Relaxed crystal structures

Y2CTe (R-3m), relaxed in r2SCAN+rVV10:
{"group": "R-3m", "cell": {"a": 3.84, "c": 20.841}, "sites": [["C", "3a", 0, 0, 0], ["Te", "3b", 0, 0, 0.5], ["Y", "6c", 0, 0, 0.2705]]}

Li2BaSiTe4 (I-42m), relaxed in r2SCAN+rVV10:
{"group": "I-42m", "cell": {"a": 7.533, "c": 8.798}, "sites": [["Si", "2a", 0, 0, 0], ["Ba", "2b", 0, 0, 0.5], ["Li", "4d", 0, 0.5, 0.25], ["Te", "8i", 0.1942, 0.1942, 0.1622]]}

Li2SrSiTe2Se2 (Fmm2), relaxed in r2SCAN+rVV10:
{"group": "Fmm2", "cell": {"a": 10.443, "b": 9.673, "c": 8.246}, "sites": [["Si", "4a", 0, 0, 0], ["Sr", "4a", 0, 0, 0.5177], ["Li", "8b", 0.25, 0.25, 0.3224], ["Te", "8d", 0.1988, 0, 0.1705], ["Se", "8c", 0, 0.1939, 0.8444]]}

Li2CaSiTe4 (I-42m), relaxed in r2SCAN+rVV10:
{"group": "I-42m", "cell": {"a": 7.461, "c": 8.177}, "sites": [["Si", "2a", 0, 0, 0], ["Ca", "2b", 0, 0, 0.5], ["Li", "4d", 0, 0.5, 0.25], ["Te", "8i", 0.1962, 0.1962, 0.1736]]}

Li2SrSiTe4 (P3121), relaxed in r2SCAN+rVV10:
{"group": "P3_121", "cell": {"a": 7.036, "c": 17.416}, "sites": [["Sr", "3a", 0.4721, 0, "1/3"], ["Si", "3b", 0.2729, 0, "5/6"], ["Li", "6c", 0.3151, 0.9095, 0.0908], ["Te", "6c", 0.0291, 0.4978, 0.0519], ["Te", "6c", 0.3351, 0.2333, 0.1752]]}

Li2SrSiTe4 (Pnma), relaxed in r2SCAN+rVV10:
{"group": "Pnma", "cell": {"a": 15.368, "b": 9.317, "c": 7.47}, "sites": [["Sr", "4a", 0, 0, 0], ["Si", "4c", 0.0904, 0.25, 0.3913], ["Li", "8d", 0.1752, 0.9751, 0.6328], ["Te", "4c", 0.1048, 0.25, 0.7311], ["Te", "4c", 0.9335, 0.25, 0.2742], ["Te", "8d", 0.1614, 0.0248, 0.2783]]}
